Relaxed point defects in Ba3La4O9 (R3)

Each is one defect in a periodic cell, named by the atoms that it adds and removes. Nearby atoms may have rearranged, and its site needn't be the most stable one. Unless it was free, the lattice is the bulk crystal's, which may come from another functional.

P in place of one O atom (Ba9La12O26P, charge -1), relaxed in r2SCAN:
48
Lattice="-3.1822 -1.8373 -9.0244 -9.5467 5.5118 0 0 11.0236 0" pbc="T T T"
Ba -3.199 -1.61 -8.967
Ba -9.543 8.823 -8.97
O -12.016 9.151 -8.263
O -5.098 5.946 -8.225
O -11.4 6.132 -8.183
O -8.016 6.715 -8.167
O -9.04 3.481 -8.099
O -5.788 8.94 -8.143
O -11.487 12.753 -8.129
O -8.807 11.126 -8.007
P -5.378 1.632 -7.939
La -3.119 5.499 -7.153
La -9.55 5.44 -6.979
La -6.826 10.61 -6.938
La -6.301 7.19 -6.411
La -9.589 12.872 -6.36
La -3.05 1.875 -6.196
O -2.352 3.87 -5.243
O -11.248 5.774 -5.227
O -4.967 5.764 -5.197
O -8.243 6.859 -5.128
O -1.937 7.021 -5.063
O -5.889 9.168 -5.056
O -8.935 3.674 -5.032
O -8.132 11.492 -5.018
Ba -6.285 3.533 -4.473
O -4.564 1.506 -4.438
Ba -9.427 9.211 -4.359
Ba -3.198 9.223 -4.411
La -3.151 5.483 -3.625
La -9.52 5.532 -3.533
La -6.223 11.075 -3.496
Ba -9.543 12.912 -2.69
Ba -6.386 7.311 -2.642
O -1.191 5.113 -2.363
O -3.793 7.443 -2.378
O -1.365 9.634 -2.298
O -7 12.913 -2.253
O -4.608 4.212 -2.17
O -10.091 7.424 -2.193
O -7.587 9.591 -2.183
Ba -3.216 1.923 -2.132
O -7.726 5.117 -2.051
O -4.516 10.653 -1.937
La -6.491 3.597 -0.76
La -3.091 9.173 -0.841
La -9.521 9.337 -0.817
Ba -3.526 5.832 -0.106

P in place of one O atom (Ba9La12O26P, charge +1), loosely relaxed in r2SCAN:
48
Lattice="-3.1822 -1.8373 -9.0244 -9.5467 5.5118 0 0 11.0236 0" pbc="T T T"
Ba -12.575 3.674 -8.997
Ba -6.422 3.736 -8.989
Ba -9.586 9.107 -8.98
O -5.064 5.903 -8.283
O -11.354 12.414 -8.313
O -5.004 1.651 -8.155
O -9.125 3.631 -8.221
O -12.141 9.142 -8.238
O -8.094 6.999 -8.1
O -5.524 9.059 -8.124
O -11.584 5.998 -7.99
O -8.315 11.458 -7.835
La -9.511 5.608 -6.976
La -5.989 10.968 -7.019
La -3.186 5.52 -6.942
La -3.165 1.943 -6.352
P -8.713 10.537 -6.403
La -9.823 13.111 -6.431
La -6.346 7.424 -6.296
O -2.203 7.135 -5.296
O -8.977 3.836 -5.244
O -5.135 1.341 -5.114
O -2.72 3.792 -5.06
O -5.04 5.894 -5.101
O -8.153 6.824 -4.964
O -5.632 9.279 -5.035
O -1.74 0.709 -4.937
Ba -6.31 3.718 -4.398
Ba -3.149 9.335 -4.285
Ba -9.698 8.871 -4.244
La -9.496 5.38 -3.482
La -3.128 5.638 -3.532
La -6.378 10.991 -3.501
Ba -3.153 1.87 -2.593
Ba -6.349 7.301 -2.553
O -4.475 4.132 -2.214
O -7.585 5.008 -2.151
O -3.763 7.44 -2.164
O -7.689 9.554 -2.187
O -4.513 10.68 -2.162
O -6.955 12.845 -2.173
O -1.342 5.079 -2.085
O -10.099 7.264 -2.082
O -1.269 9.558 -2.086
Ba -9.552 12.834 -1.563
La -6.29 3.644 -0.826
La -9.568 9.154 -0.751
La -3.164 9.238 -0.734

P in place of one O atom (Ba9La12O26P, charge +3), loosely relaxed in r2SCAN:
48
Lattice="-3.1822 -1.8373 -9.0244 -9.5467 5.5118 0 0 11.0236 0" pbc="T T T"
Ba -6.401 3.528 -8.979
Ba -12.606 3.729 -8.994
Ba -9.668 9.057 -8.912
O -11.419 12.305 -8.425
O -9.1 3.447 -8.301
O -4.872 1.336 -8.213
O -11.348 6.078 -8.228
O -12.206 9.086 -8.175
O -8.214 7.113 -8.082
O -5.304 5.785 -8.041
O -5.514 8.979 -7.978
O -8.474 11.325 -8.019
La -9.49 5.487 -7.077
La -6.304 10.931 -7.128
La -3.268 5.449 -6.907
La -9.72 12.783 -6.747
La -3.109 1.7 -6.465
La -6.4 7.35 -6.309
O -1.988 6.838 -5.385
O -5.056 1.122 -5.241
O -11.258 5.6 -5.246
O -8.311 6.657 -5.157
O -6.675 9.428 -5.184
O -8.461 3.394 -5.137
O -2.934 3.671 -5.116
O -4.917 6.266 -4.879
Ba -5.799 3.771 -4.657
Ba -9.305 9.005 -4.411
Ba -3.108 9.076 -4.304
P -8.644 13.175 -4.037
La -9.426 5.281 -3.539
La -2.978 5.563 -3.493
La -6.326 11.057 -3.547
O -7.373 13.23 -2.936
Ba -2.979 1.77 -2.667
O -9.941 7.347 -2.445
Ba -6.281 7.341 -2.44
O -4.469 3.987 -2.292
O -7.647 9.698 -2.203
O -7.589 5.175 -2.078
O -3.6 7.377 -2.069
O -4.555 10.696 -2.122
O -1.372 5.049 -1.96
O -1.396 9.81 -1.999
Ba -9.86 12.878 -1.306
La -6.365 3.627 -1.032
La -9.511 9.099 -0.864
La -3.25 9.279 -0.685

P in place of one O atom (Ba9La12O26P, atomic moments summing to 0.6 μB), relaxed in r2SCAN:
48
Lattice="-3.1822 -1.8373 -9.0244 -9.5467 5.5118 0 0 11.0236 0" pbc="T T T"
Ba -12.615 3.637 -8.982
Ba -9.387 9.002 -8.956
O -5.072 6.071 -8.298
O -9.275 3.555 -8.177
O -8.065 6.69 -8.221
O -11.408 12.427 -8.163
O -5.801 9.069 -8.102
O -8.489 11.267 -8.051
O -11.701 5.892 -8.009
O -11.773 8.963 -8.005
P -5.481 2.377 -7.538
La -3.238 5.378 -7.148
La -9.621 5.447 -6.949
La -6.558 10.852 -6.837
La -6.348 7.231 -6.438
La -9.58 12.83 -6.431
La -2.988 1.825 -6.207
O -4.959 5.819 -5.217
O -4.982 1.13 -5.101
O -8.979 3.735 -5.147
O -8.291 6.867 -5.146
O -1.903 6.927 -5.094
O -11.3 5.841 -5.002
O -5.981 9.113 -5.016
O -8.176 11.445 -5.031
O -2.517 3.612 -4.835
Ba -6.33 3.548 -4.555
Ba -3.227 9.207 -4.462
Ba -9.473 9.203 -4.32
La -3.151 5.538 -3.595
La -9.492 5.519 -3.509
La -6.308 10.992 -3.456
Ba -6.423 7.311 -2.692
Ba -9.542 12.88 -2.715
Ba -3.097 1.995 -2.454
O -3.827 7.547 -2.385
O -1.299 9.583 -2.278
O -6.967 12.892 -2.301
O -4.55 4.204 -2.17
O -1.192 5.087 -2.245
O -7.669 5.054 -2.099
O -10.052 7.397 -2.053
O -4.394 10.777 -2.129
O -7.617 9.563 -2.034
La -3.071 9.323 -0.877
La -6.398 3.55 -0.818
La -9.517 9.295 -0.709
Ba -3.739 6.059 -0.167

P in place of one O atom (Ba9La12O26P, charge +2, atomic moments summing to 0.6 μB), loosely relaxed in r2SCAN:
48
Lattice="-3.1822 -1.8373 -9.0244 -9.5467 5.5118 0 0 11.0236 0" pbc="T T T"
Ba -12.558 3.683 -8.99
Ba -6.425 3.758 -8.994
O -5.071 5.928 -8.276
O -11.32 12.43 -8.263
O -9.113 3.604 -8.176
O -12.151 9.158 -8.228
O -5.003 1.636 -8.148
O -8.081 6.996 -8.096
O -5.517 9.09 -8.136
O -11.569 6.026 -7.982
O -8.396 11.306 -7.839
La -9.507 5.622 -6.959
La -5.948 10.987 -7.028
La -3.193 5.543 -6.945
P -8.734 10.45 -6.466
La -9.795 13.131 -6.403
La -3.134 1.973 -6.336
La -6.34 7.407 -6.324
O -2.141 7.129 -5.269
O -8.974 3.837 -5.239
O -5.14 1.366 -5.128
O -2.644 3.834 -5.079
O -5.011 5.924 -5.109
O -5.724 9.351 -5.115
O -8.135 6.814 -4.969
O -1.736 0.719 -4.917
Ba -6.304 3.75 -4.395
Ba -3.179 9.321 -4.293
Ba -9.698 8.821 -4.184
La -9.501 5.364 -3.47
La -3.116 5.636 -3.519
La -6.386 11.029 -3.504
Ba -3.156 1.858 -2.558
Ba -6.353 7.305 -2.568
O -4.476 4.123 -2.211
O -3.767 7.448 -2.165
O -7.696 9.564 -2.195
O -4.536 10.668 -2.187
O -6.978 12.851 -2.172
O -7.582 5.015 -2.137
O -1.342 5.07 -2.073
O -10.091 7.258 -2.065
O -1.287 9.552 -2.11
Ba -9.571 12.832 -1.571
La -6.307 3.647 -0.835
La -9.574 9.155 -0.74
La -3.16 9.25 -0.747
Ba -6.445 10.844 -0.027

Sr in place of one La atom (Ba9La11O27Sr, charge -1), loosely relaxed in r2SCAN:
48
Lattice="-3.1822 -1.8373 -9.0244 -9.5467 5.5118 0 0 11.0236 0" pbc="T T T"
O -5.056 1.582 -8.128
O -8.81 3.459 -8.093
O -11.672 5.927 -8.109
O -5.2 5.915 -8.124
O -8.14 7.175 -8.081
O -12.1 9.091 -8.134
O -5.659 9.102 -8.142
O -8.381 11.356 -8.141
O -11.356 12.533 -8.129
La -6.364 11.017 -7.059
Sr -9.551 5.509 -7.026
La -3.191 5.516 -7.031
La -3.186 1.827 -6.373
La -6.368 7.358 -6.365
La -9.53 12.86 -6.364
O -5.122 1.417 -5.086
O -2.61 3.74 -5.114
O -4.999 5.912 -5.102
O -1.926 6.905 -5.101
O -5.751 9.258 -5.115
O -8.201 11.37 -5.113
O -1.902 0.474 -4.947
O -8.996 3.588 -4.904
O -8.147 6.924 -4.905
Ba -6.37 3.685 -4.36
Ba -9.556 9.167 -4.362
Ba -3.171 9.197 -4.354
La -9.543 5.506 -3.557
La -3.174 5.518 -3.552
La -6.366 11.014 -3.564
Ba -3.161 1.818 -2.628
Ba -6.388 7.341 -2.621
Ba -9.536 12.894 -2.586
O -4.501 4.072 -2.199
O -1.249 5.071 -2.24
O -3.767 7.376 -2.179
O -7.683 9.572 -2.182
O -4.454 10.601 -2.2
O -6.941 12.88 -2.194
O -7.648 5.093 -2.124
O -10.135 7.353 -2.144
O -1.314 9.597 -2.147
La -6.342 3.664 -0.769
La -9.557 9.175 -0.774
La -3.195 9.2 -0.765
Ba -9.518 5.502 -0.001
Ba -3.191 5.539 -0.021
Ba -6.399 10.994 -0.015

Sr in place of one La atom (Ba9La11O27Sr, charge +1), loosely relaxed in r2SCAN:
48
Lattice="-3.1822 -1.8373 -9.0244 -9.5467 5.5118 0 0 11.0236 0" pbc="T T T"
O -12.057 9.126 -8.269
O -4.974 1.497 -8.151
O -8.809 3.489 -8.18
O -11.62 5.927 -8.222
O -5.786 9.033 -8.185
O -11.358 12.536 -8.223
O -8.397 11.377 -8.091
O -5.311 5.927 -7.995
La -3.116 5.493 -7.127
La -6.342 11.03 -7.057
Sr -9.692 5.363 -6.954
O -8.686 7.69 -6.741
La -3.168 1.814 -6.439
La -9.523 12.862 -6.4
La -6.195 7.416 -6.323
O -8.434 6.981 -5.42
O -2.01 6.866 -5.253
O -2.736 3.818 -5.237
O -5.652 9.317 -5.216
O -5.069 1.375 -5.11
O -1.887 0.396 -5.022
O -9.012 3.655 -5.002
O -8.204 11.462 -5.027
O -5.282 6.092 -4.696
Ba -9.632 9.264 -4.489
Ba -6.323 3.636 -4.375
Ba -3.126 9.171 -4.409
La -9.532 5.505 -3.572
La -3.191 5.534 -3.565
La -6.316 10.956 -3.564
Ba -3.199 1.788 -2.637
Ba -9.397 12.817 -2.643
Ba -6.266 7.252 -2.396
O -1.224 5.081 -2.33
O -4.45 4.043 -2.21
O -7.662 5.053 -2.192
O -10.148 7.315 -2.216
O -7.627 9.498 -2.246
O -1.246 9.562 -2.241
O -4.436 10.477 -2.118
O -6.833 12.78 -2.121
O -3.704 7.307 -1.992
La -9.515 9.176 -0.88
La -2.966 9.19 -0.859
La -6.308 3.665 -0.794
Ba -3.14 5.45 -0.008
Ba -9.488 5.555 -0.027
Ba -6.324 11.028 0

Sr in place of one La atom (Ba9La11O27Sr, atomic moments summing to 0.9 μB), loosely relaxed in r2SCAN:
48
Lattice="-3.1822 -1.8373 -9.0244 -9.5467 5.5118 0 0 11.0236 0" pbc="T T T"
Ba -6.515 3.403 -9.013
Ba -12.706 3.675 -8.992
O -8.509 7.09 -8.528
O -9.104 3.618 -8.341
O -8.186 11.636 -8.255
O -4.909 1.449 -8.119
O -11.484 5.907 -8.1
O -12.033 9.078 -8.073
O -11.326 12.452 -8.114
O -5.617 8.928 -7.984
O -6.791 5.678 -7.769
La -9.388 5.511 -7.031
La -6.282 10.989 -7.022
La -2.952 5.432 -6.824
La -9.442 12.861 -6.472
La -3.11 1.777 -6.322
La -6.352 7.444 -6.183
O -4.802 5.902 -5.394
O -8.434 7.022 -5.252
O -8.121 11.337 -5.259
O -5.128 1.477 -5.158
O -8.908 3.749 -5.201
O -2.555 3.724 -5.079
O -5.631 9.348 -5.083
O -11.26 12.219 -5.078
O -1.925 0.414 -4.863
Ba -6.311 3.745 -4.494
Ba -9.533 9.247 -4.31
Ba -3.139 9.15 -4.24
La -6.298 11.051 -3.575
La -9.486 5.53 -3.528
La -3.223 5.518 -3.466
Ba -9.571 12.801 -2.721
Ba -3.088 1.815 -2.565
O -7.508 5.201 -2.304
O -3.779 7.357 -2.251
O -7.022 12.934 -2.305
O -4.512 4.027 -2.219
O -4.432 10.68 -2.208
O -1.355 5.069 -2.083
O -10.018 7.345 -2.09
O -1.116 9.542 -2.115
O -7.691 9.735 -2.131
Ba -6.323 7.483 -1.736
La -6.456 3.675 -0.902
Sr -3.176 9.196 -0.751
La -9.519 9.218 -0.717
Ba -6.351 11.194 -0.072
